Relaxed surfaces of Sc4BiS2 (Cmcm)

Miller indices refer to the conventional cell with roughly a = 3.9 Å, b = 12.2 Å, c = 12.5 Å. A slab's termination, or an adsorbate's site, needn't be the most stable one. Unless it was free, the lattice is the bulk crystal's, which may come from another functional.

A (023) slab (12 Bi, 24 S and 48 Sc atoms), relaxed in r2SCAN:
84
Lattice="7.692 0 0 1.923 22.1279 0 0 0 25.1888" pbc="T T F"
Sc 3.843 2.501 7.877
Sc 7.695 2.482 7.86
Sc 3.724 21.951 7.948
Sc 7.814 21.952 7.947
Sc 1.923 18.444 8.066
S 1.924 8.397 8.636
S 5.767 8.401 8.642
Sc 3.85 6.733 8.691
Sc 7.687 6.74 8.692
S 3.944 19.568 8.856
S 7.595 19.569 8.856
Bi 1.92 4.432 9.02
Bi 5.772 4.426 9.013
S 3.847 0.56 9.343
S 1.923 11.801 9.278
S 5.769 11.794 9.3
Bi 1.923 15.779 9.276
S 7.691 0.64 9.486
Bi 5.769 15.688 9.47
Sc 3.844 9.986 9.555
Sc 7.694 9.985 9.555
Sc 3.853 13.487 9.73
Sc 7.685 13.487 9.73
Sc 1.923 20.473 10.369
Sc 5.769 20.459 10.37
Sc 3.916 17.654 10.562
Sc 7.622 17.654 10.562
Sc 5.747 1.726 10.75
Sc 1.945 1.718 10.752
Sc 1.922 7.633 11.161
Sc 5.769 7.65 11.172
Sc 3.848 4.743 11.338
Sc 7.689 4.749 11.34
Sc 1.922 11.645 11.859
Sc 5.769 11.656 11.888
S 3.833 13.373 12.23
S 7.705 13.373 12.23
S 3.846 2.444 12.405
S 7.693 2.453 12.403
Bi 3.84 9.444 12.547
Bi 7.697 9.442 12.549
Sc 1.923 15.132 12.594
Sc 5.769 15.132 12.594
Bi 3.841 20.823 12.64
Bi 7.698 20.821 12.642
S 1.922 5.683 12.786
S 5.769 5.692 12.784
S 3.833 16.891 12.958
S 7.705 16.892 12.958
Sc 1.924 18.62 13.33
Sc 5.769 18.609 13.301
Sc 1.926 3.388 13.848
Sc 5.767 3.394 13.851
Sc 3.846 0.486 14.017
Sc 7.693 0.504 14.028
Sc 3.868 6.411 14.439
Sc 7.67 6.419 14.436
Sc 3.916 12.611 14.626
Sc 7.622 12.611 14.626
Sc 1.923 9.791 14.82
Sc 5.769 9.805 14.818
Sc 3.853 16.777 15.459
Sc 7.685 16.777 15.459
Sc 3.844 20.279 15.633
Sc 7.694 20.279 15.633
S 1.924 7.497 15.703
Bi 5.769 14.577 15.719
S 5.768 7.576 15.846
Bi 1.923 14.486 15.913
S 1.923 18.464 15.911
S 5.769 18.47 15.888
Bi 3.843 3.711 16.175
Bi 7.695 3.705 16.169
S 3.943 10.696 16.333
S 7.594 10.697 16.333
Sc 1.928 1.396 16.497
Sc 5.765 1.404 16.497
S 5.771 21.864 16.546
S 1.922 21.868 16.553
Sc 1.923 11.82 17.123
Sc 3.724 8.313 17.242
Sc 7.814 8.314 17.24
Sc 5.772 5.636 17.312
Sc 1.92 5.655 17.328

A (134) slab (10 Bi, 20 S and 40 Sc atoms), relaxed in r2SCAN:
70
Lattice="8.3956 0 0 2.1754 16.7247 0 0 0 26.229" pbc="T T F"
Bi 9.064 16.716 7.407
S 2.655 13.028 7.629
Sc 6.195 16.653 7.795
Sc 8.775 13.678 8.314
S 3.269 2.135 8.494
Sc 0.861 1.241 8.56
Sc 5.781 2.587 9.092
S 8.253 3.466 9.118
Sc 3.268 14.752 9.349
Sc 2.523 11.278 9.418
Sc 2.298 4.157 9.544
S 8.325 11.394 9.484
Bi 6.283 14.589 9.731
Sc 4.665 8.662 9.765
Bi 4.871 5.711 9.967
S 2.27 8.881 10.268
Sc 5.889 11.634 10.332
Sc 8.735 16.178 10.459
Sc 7.708 5.37 10.659
S 0.649 0.092 10.786
Sc 3.176 0.867 10.936
S 5.608 1.603 11.348
Sc 8.412 9.504 11.327
Sc 8.059 2.305 11.525
Sc 8.887 12.907 11.533
Sc 2.333 6.736 11.642
Bi 3.494 12.932 11.73
S 5.847 9.558 11.761
Bi 2.198 3.773 12.411
Sc 5.194 3.842 12.416
S 8.271 7.074 12.418
Sc 3.391 9.936 12.408
Sc 6.054 14.264 12.661
S 8.53 15.018 12.851
Sc 5.753 7.388 13.114
Sc 2.643 15.751 13.114
S 5.151 16.483 13.378
Sc 5.451 0.512 13.568
Sc 8.115 4.841 13.821
S 3.235 7.703 13.811
Sc 6.312 10.935 13.813
Bi 9.308 11.004 13.818
Bi 8.012 1.845 14.499
S 5.658 5.218 14.467
Sc 9.173 8.041 14.587
Sc 2.618 1.87 14.696
Sc 3.447 12.472 14.704
Sc 3.094 5.272 14.902
S 5.897 13.174 14.881
Sc 8.33 13.909 15.293
S 2.461 14.685 15.443
Sc 3.797 9.406 15.57
Sc 4.946 15.323 15.77
Sc 5.617 3.143 15.897
S 0.84 5.896 15.961
Bi 6.635 9.066 16.262
Bi 5.223 0.187 16.498
Sc 6.841 6.114 16.464
S 3.18 3.383 16.745
Sc 9.208 10.619 16.685
Sc 0.587 3.498 16.811
Sc 8.237 0.024 16.88
S 3.253 11.311 17.111
Sc 5.725 12.189 17.137
S 8.236 12.642 17.735
Sc 2.249 13.535 17.669
Sc 2.731 1.099 17.915
Sc 7.486 14.848 18.434
S 0.455 1.749 18.6
Bi 4.617 14.785 18.822

A (023) slab (6 Bi, 12 S and 24 Sc atoms), relaxed in r2SCAN with the first 16 atoms held:
42
Lattice="3.846 0 0 1.923 22.1279 0 0 0 24.846" pbc="T T F"
Sc 3.846 17.638 10.537
Sc 1.923 1.546 10.88
Sc 1.923 7.582 11.222
Sc 3.846 4.769 11.349
Sc 1.923 11.71 11.989
S 3.846 13.398 12.276
S 3.846 2.48 12.375
Bi 3.846 9.426 12.476
Sc 1.923 15.132 12.594
Bi 3.846 20.839 12.713
S 1.923 5.657 12.814
S 3.846 16.866 12.912
Sc 1.923 18.555 13.2
Sc 1.923 3.368 13.84
Sc 3.846 0.554 13.966
Sc 3.846 6.59 14.309
Sc 3.846 2.473 7.882
Sc 3.846 21.968 7.938
Sc 1.923 18.298 8.025
Sc 3.846 6.704 8.704
S 1.923 8.374 8.69
S 3.846 19.604 8.868
Bi 1.923 4.397 9.027
Bi 1.923 15.681 9.323
S 3.846 0.584 9.433
S 1.923 11.776 9.368
Sc 3.846 9.978 9.551
Sc 3.846 13.449 9.768
Sc 1.923 20.432 10.381
Sc 3.846 12.686 14.742
Sc 1.923 9.895 14.803
Sc 3.846 16.774 15.408
Sc 3.846 20.298 15.638
S 1.923 7.601 15.721
Bi 1.923 14.593 15.745
S 1.923 18.498 15.805
Bi 3.846 3.749 16.149
S 3.846 10.661 16.298
Sc 1.923 1.434 16.481
S 1.923 21.897 16.503
Sc 3.846 8.308 17.201
Sc 1.923 5.693 17.262

A (012) slab (8 Bi, 16 S and 32 Sc atoms), relaxed in r2SCAN:
56
Lattice="3.846 0 0 0 27.3875 0 0 0 26.0208" pbc="T T F"
S 0 3.99 7.556
Sc 0 14.146 8.463
Bi 1.923 27.351 8.478
S 1.923 20.049 8.619
Sc 1.923 4.859 8.823
Sc 1.923 11.566 8.776
Sc 0 18.416 8.852
S 1.923 23.466 8.873
Sc 0 25.22 9.1
Sc 0 2.044 9.172
Sc 0 7.763 9.224
Bi 1.923 16.172 9.432
Sc 0 21.711 9.372
S 1.923 9.263 9.923
S 0 12.424 10.21
Bi 0 5.428 11.175
Sc 1.923 19.6 11.217
Sc 0 10.24 11.353
Sc 1.923 13.675 11.425
Sc 1.923 23.617 11.446
S 0 25.349 11.609
Sc 1.923 27.134 11.624
S 0 1.535 11.701
Sc 0 16.731 11.699
Sc 1.923 3.243 11.797
Sc 1.923 7.584 11.925
Bi 0 21.538 12.436
S 0 14.554 12.991
S 1.923 17.831 13.029
Bi 1.923 10.847 13.585
Sc 0 24.801 14.096
Sc 0 1.755 14.224
S 1.923 3.462 14.319
Sc 1.923 15.654 14.322
Sc 0 5.251 14.397
S 1.923 7.036 14.411
Sc 0 8.768 14.575
Sc 0 18.71 14.596
Sc 1.923 22.145 14.667
Sc 0 12.785 14.803
Bi 1.923 26.957 14.845
S 1.923 19.961 15.811
S 0 23.122 16.098
Sc 1.923 10.674 16.649
Bi 0 16.213 16.589
Sc 1.923 2.954 16.849
Sc 1.923 24.622 16.797
Sc 1.923 7.165 16.92
S 0 8.919 17.147
Sc 0 0.138 17.197
Sc 1.923 13.969 17.168
Sc 0 20.819 17.245
S 0 12.336 17.402
Bi 0 5.034 17.543
Sc 1.923 18.239 17.557
S 1.923 1.008 18.465

A (011) slab (6 Bi, 12 S and 24 Sc atoms), relaxed in r2SCAN with the first 17 atoms held:
42
Lattice="3.846 0 0 0 17.4246 0 0 0 28.1382" pbc="T T F"
Bi 0 7.24 11.833
Sc 1.923 9.575 11.805
Sc 1.923 1.031 11.978
S 0 11.174 12.419
Sc 0 4.099 13.072
Sc 1.923 12.811 13.072
S 0 14.449 13.725
Sc 1.923 7.166 14.167
Bi 0 0.958 14.312
Sc 1.923 16.048 14.339
Sc 0 9.949 14.596
S 1.923 4.72 14.722
S 0 7.749 15.777
Sc 1.923 2.519 15.903
Bi 1.923 11.51 16.188
Sc 0 13.845 16.161
Sc 0 5.302 16.333
Bi 1.923 2.685 7.443
Sc 0 5.104 7.578
S 1.923 6.842 7.842
Sc 0 8.313 9.041
Sc 1.923 17.28 8.979
S 1.923 10.138 9.243
Sc 0 2.889 9.834
Bi 1.923 14.093 9.805
Sc 0 11.763 9.965
Sc 1.923 5.674 10.18
S 0 0.443 10.407
S 1.923 3.491 11.443
Sc 0 15.584 11.487
S 1.923 15.447 16.793
Sc 0 17.221 17.079
Sc 1.923 8.115 17.518
S 1.923 1.169 18.234
Sc 0 2.79 18.536
Sc 0 11.315 18.543
Bi 1.923 5.102 18.653
Sc 1.923 13.887 18.776
S 0 8.913 19.054
Sc 0 6.748 20.174
S 1.923 11.833 20.18
Sc 1.923 9.333 20.63

A (045) slab (12 Bi, 24 S and 48 Sc atoms), relaxed in r2SCAN with the first 34 atoms held:
84
Lattice="3.846 0 0 1.923 39.3613 0 0 0 27.6476" pbc="T T F"
Sc 3.846 36.222 11.522
Sc 1.923 21.58 11.618
Sc 3.846 24.393 11.737
S 1.923 37.922 11.99
Bi 3.846 2.535 12.137
S 1.923 6.319 12.129
Sc 1.923 0.217 12.423
Sc 3.846 15.548 12.549
Sc 1.923 27.563 12.486
S 3.846 9.446 12.842
Bi 1.923 13.23 12.834
S 1.923 17.205 12.982
Sc 3.846 30.733 13.234
Sc 3.846 18.904 13.45
Sc 1.923 33.546 13.353
Sc 1.923 4.262 13.546
Sc 3.846 7.076 13.665
S 1.923 20.604 13.918
Bi 1.923 24.579 14.065
S 3.846 28.363 14.057
Sc 1.923 10.246 14.414
Sc 3.846 22.261 14.351
Sc 1.923 37.591 14.477
S 1.923 31.49 14.77
Bi 3.846 35.274 14.762
S 3.846 39.248 14.91
Sc 3.846 13.415 15.162
Sc 1.923 16.229 15.281
Sc 3.846 1.587 15.378
Sc 3.846 26.306 15.474
Sc 1.923 29.12 15.593
S 1.923 3.287 15.846
Bi 1.923 7.261 15.993
S 3.846 11.045 15.985
Sc 3.846 4.13 7.5
Sc 1.923 6.753 7.665
S 3.846 1.685 8.212
Sc 1.923 10.906 8.791
S 3.846 12.564 8.915
S 1.923 4.723 9.027
Bi 3.846 8.591 8.961
Sc 1.923 26.121 9.455
Sc 3.846 28.747 9.598
Sc 1.923 2.378 9.779
Sc 1.923 39.083 9.775
Sc 1.923 14.053 9.961
S 3.846 15.869 9.959
S 1.923 23.714 10.192
Bi 3.846 19.767 10.404
Sc 3.846 5.713 10.454
Sc 1.923 17.553 10.51
Sc 3.846 32.903 10.767
S 1.923 34.563 10.833
Bi 1.923 30.566 10.899
S 3.846 26.727 10.975
Sc 1.923 8.687 11.291
Sc 3.846 11.518 11.348
Sc 3.846 4.979 16.363
Sc 1.923 20.22 16.417
Sc 3.846 32.099 16.453
S 1.923 14.146 16.67
Bi 3.846 17.933 16.781
S 3.846 21.89 16.944
Sc 1.923 23.721 16.929
Sc 1.923 35.471 17.116
Sc 3.846 38.311 17.221
Sc 3.846 9 17.47
Sc 1.923 11.797 17.52
S 3.846 25.246 17.911
Bi 3.846 29.238 17.944
S 1.923 33.114 17.868
Sc 3.846 14.909 18.009
Sc 1.923 26.913 18.051
Sc 1.923 3.074 18.354
Bi 3.846 0.789 18.608
S 3.846 36.173 18.699
Sc 1.923 6.536 18.903
S 3.846 4.716 18.958
Sc 1.923 31.084 19.241
Sc 3.846 33.721 19.422
Sc 1.923 37.415 19.643
S 3.846 8.133 19.937
Bi 3.846 12.304 19.866
Sc 1.923 9.881 20.005

A (001) slab (4 Bi, 8 S and 16 Sc atoms), relaxed in r2SCAN:
28
Lattice="3.846 0 0 0 12.1992 0 0 0 27.3417" pbc="T T F"
Sc 1.923 0.812 7.549
Bi 0 10.867 7.578
Sc 0 3.066 9.03
Sc 1.923 9.286 9.171
S 0 7.635 9.737
S 1.923 1.615 9.887
Sc 0 12.173 10.473
Sc 1.923 6.308 10.96
S 0 4.522 11.123
S 1.923 10.574 11.334
Sc 1.923 3.022 11.927
Sc 0 8.951 11.98
Bi 0 1.366 13.564
Sc 0 5.19 13.589
Bi 1.923 7.465 13.778
Sc 1.923 11.289 13.752
Sc 1.923 2.851 15.362
Sc 0 9.122 15.414
S 0 4.474 16.008
S 1.923 10.622 16.219
Sc 0 0.208 16.382
Sc 1.923 6.073 16.868
S 0 7.714 17.455
S 1.923 1.536 17.605
Sc 0 3.187 18.17
Sc 1.923 9.166 18.312
Bi 1.923 4.768 19.764
Sc 0 6.911 19.793

A (116) slab (12 Bi, 24 S and 48 Sc atoms), relaxed in r2SCAN:
84
Lattice="6.3955 0 0 0.5429 25.2815 0 0 0 25.9952" pbc="T T F"
Bi 1.541 1.159 7.532
Sc 2.831 23.473 7.67
S 3.568 21.031 7.921
S 3.022 7.739 8.297
Sc 5.066 0.127 8.374
S 5.457 4.66 8.37
Sc 5.117 9.123 8.408
Sc 3.501 3.09 8.616
Bi 0.621 11.513 8.605
Sc 3.687 11.909 8.798
Sc 0.949 6.33 8.898
S 5.412 16.44 8.956
Sc 4.546 18.841 9.061
Sc 1.588 20.366 9.416
Sc 6.294 14.196 9.633
Bi 0.644 23.233 9.613
S 2.345 17.979 9.746
Sc 0.11 2.939 10.035
Sc 4.188 6.164 9.987
Sc 4.315 22.152 10.149
S 2.164 4.541 10.159
S 4.343 1.483 10.311
Sc 2.549 9.321 10.298
Sc 2.794 25.257 10.326
Sc 3.546 15.906 10.707
S 4.293 13.339 10.802
Bi 6.302 8.194 10.984
Sc 6.703 17.192 11.053
Sc 5.338 11.015 11.328
Bi 5.871 20.062 11.504
S 1.297 14.865 11.575
Sc 3.059 2.916 11.894
S 0.993 1.395 11.991
Sc 3.119 19.018 12.013
Sc 5.844 25.117 12.021
S 3.693 23.609 12.114
Sc 1.529 5.943 12.194
Sc 1.625 22.098 12.228
Sc 2.335 12.569 12.273
Bi 5.125 4.959 12.636
S 3.274 10.132 12.583
Sc 5.633 14.012 12.867
Sc 4.232 7.813 13.129
S 6.591 11.693 13.412
Bi 4.739 16.866 13.359
Sc 1.134 9.256 13.722
Sc 1.94 15.882 13.802
Sc 2.387 25.008 13.767
S 6.715 23.498 13.882
Sc 0.351 2.807 13.982
S 2.476 20.43 14.004
Sc 4.563 21.99 13.974
Sc 0.41 18.909 14.101
S 2.172 6.96 14.42
Bi 3.993 1.763 14.491
Sc 4.527 10.81 14.668
Sc 3.162 4.633 14.942
Bi 3.563 13.631 15.011
S 5.572 8.486 15.193
Sc 6.319 5.919 15.288
Sc 0.92 12.504 15.697
S 5.521 20.342 15.684
Sc 1.218 21.85 15.669
S 1.306 17.284 15.836
Sc 6.092 24.955 15.846
Sc 5.677 15.661 16.008
Sc 3.36 18.886 15.96
S 1.125 3.847 16.249
Sc 3.571 7.629 16.362
Bi 3.368 23.874 16.382
Sc 1.882 1.459 16.579
Sc 5.319 2.984 16.935
S 4.453 5.385 17.039
Sc 2.52 15.495 17.097
Sc 6.178 9.916 17.197
Bi 2.849 10.312 17.391
Sc 6.364 18.736 17.38
Sc 4.747 12.703 17.587
S 4.407 17.165 17.625
Sc 4.799 21.698 17.621
S 0.447 14.087 17.698
S 6.296 0.795 18.074
Sc 1.181 23.634 18.326
Bi 1.928 20.666 18.464

A (012) slab (8 Bi, 16 S and 32 Sc atoms), relaxed in r2SCAN with the first 18 atoms held:
56
Lattice="3.846 0 0 0 27.3875 0 0 0 26.8155" pbc="T T F"
Bi 0 10.625 11.234
S 0 3.721 12.004
S 1.923 6.928 12.041
Bi 1.923 0.024 12.811
Sc 0 14.073 12.992
Sc 0 18.264 13.236
Sc 1.923 4.785 13.346
S 1.923 19.975 13.309
Sc 0 8.042 13.408
Sc 0 21.735 13.408
Sc 1.923 11.298 13.47
S 1.923 23.496 13.506
Sc 0 25.207 13.58
Sc 0 2.01 13.824
Bi 1.923 16.059 14.005
S 1.923 9.155 14.775
S 0 12.362 14.812
Bi 0 5.458 15.582
Sc 0 3.198 7.522
S 1.923 9.132 7.526
S 1.923 12.586 7.747
Sc 0 7.495 7.777
Sc 1.923 0.59 7.909
Sc 0 14.173 8.113
Sc 0 10.816 8.224
Bi 1.923 5.265 8.427
Sc 0 24.331 8.483
S 1.923 25.745 9.143
S 0 1.51 9.302
Sc 1.923 8.647 10.134
Bi 0 21.887 10.099
Sc 1.923 12.798 10.372
Sc 1.923 2.794 10.471
S 0 14.531 10.549
Sc 0 26.754 10.54
S 0 18.015 10.61
Sc 0 5.857 10.683
Sc 1.923 19.722 10.808
Sc 1.923 16.266 10.951
Sc 1.923 23.982 11.039
Sc 1.923 27.225 15.78
Sc 1.923 19.491 15.852
Sc 1.923 23.678 15.996
Sc 1.923 3.192 16.198
Sc 0 10.227 16.151
S 0 25.449 16.173
Sc 1.923 13.265 16.315
Sc 0 16.706 16.266
S 0 1.539 16.432
Sc 1.923 7.522 16.575
Bi 0 21.54 16.585
S 0 14.532 17.487
S 1.923 17.63 17.656
Bi 1.923 10.597 18.344
Sc 1.923 15.388 18.865
Sc 0 12.67 19.135

A (045) slab (12 Bi, 24 S and 48 Sc atoms), relaxed in r2SCAN with the first 35 atoms held:
84
Lattice="3.846 0 0 1.923 39.3613 0 0 0 27.5847" pbc="T T F"
S 1.923 4.72 11.6
Bi 3.846 8.504 11.592
S 3.846 12.478 11.739
Sc 1.923 26.007 11.992
Sc 3.846 28.82 12.11
Sc 1.923 14.178 12.207
Sc 1.923 38.898 12.304
Sc 1.923 2.35 12.423
S 3.846 15.878 12.675
Bi 3.846 19.853 12.822
S 1.923 23.637 12.814
Sc 1.923 17.535 13.108
Sc 3.846 5.519 13.171
Sc 3.846 32.865 13.234
S 3.846 26.764 13.528
Bi 1.923 30.548 13.52
S 1.923 34.522 13.667
Sc 1.923 8.689 13.92
Sc 3.846 11.503 14.038
Sc 3.846 36.222 14.135
Sc 1.923 21.58 14.232
Sc 3.846 24.393 14.351
S 1.923 37.922 14.603
S 1.923 6.319 14.742
Bi 3.846 2.535 14.75
Sc 1.923 0.217 15.036
Sc 1.923 27.563 15.099
Sc 3.846 15.548 15.162
Bi 1.923 13.23 15.448
S 3.846 9.446 15.456
S 1.923 17.205 15.595
Sc 3.846 30.733 15.848
Sc 1.923 33.546 15.966
Sc 3.846 18.904 16.063
Sc 1.923 4.262 16.16
Sc 3.846 5.884 7.579
S 1.923 7.63 7.646
Bi 1.923 3.46 7.713
Sc 3.846 21.405 8.2
Sc 1.923 24.026 8.382
S 1.923 11.041 8.643
Sc 3.846 9.219 8.681
S 3.846 18.978 8.919
Bi 1.923 14.958 9.122
Sc 3.846 12.736 9.237
Sc 1.923 28.222 9.536
Sc 1.923 0.857 9.573
S 1.923 21.975 9.744
Bi 3.846 25.89 9.651
S 3.846 29.884 9.673
Sc 3.846 3.965 10.065
Sc 1.923 6.761 10.112
Sc 3.846 16.795 10.278
Sc 1.923 19.609 10.472
S 3.846 33.241 10.648
Sc 1.923 31.409 10.66
Bi 3.846 37.208 10.771
S 3.846 1.617 10.915
Sc 3.846 23.021 11.141
Sc 1.923 10.782 11.23
Sc 1.923 34.917 11.183
Sc 3.846 7.082 16.291
S 3.846 28.391 16.627
S 1.923 20.57 16.747
Bi 1.923 24.568 16.696
Sc 3.846 22.235 16.821
Sc 1.923 10.062 17.128
Sc 1.923 37.63 17.083
S 1.923 31.437 17.426
Bi 3.846 35.363 17.372
Sc 3.846 1.709 17.609
S 3.846 39.263 17.637
Sc 3.846 13.406 17.808
Sc 1.923 16.069 17.818
Sc 3.846 26.377 18.01
Sc 1.923 29.018 18.179
Sc 3.846 32.629 18.422
S 1.923 3.222 18.614
Bi 1.923 7.194 18.621
S 3.846 11.058 18.552
Sc 3.846 4.874 18.749
S 1.923 14.097 19.372
Sc 3.846 9.031 19.917
Sc 1.923 11.652 20.08
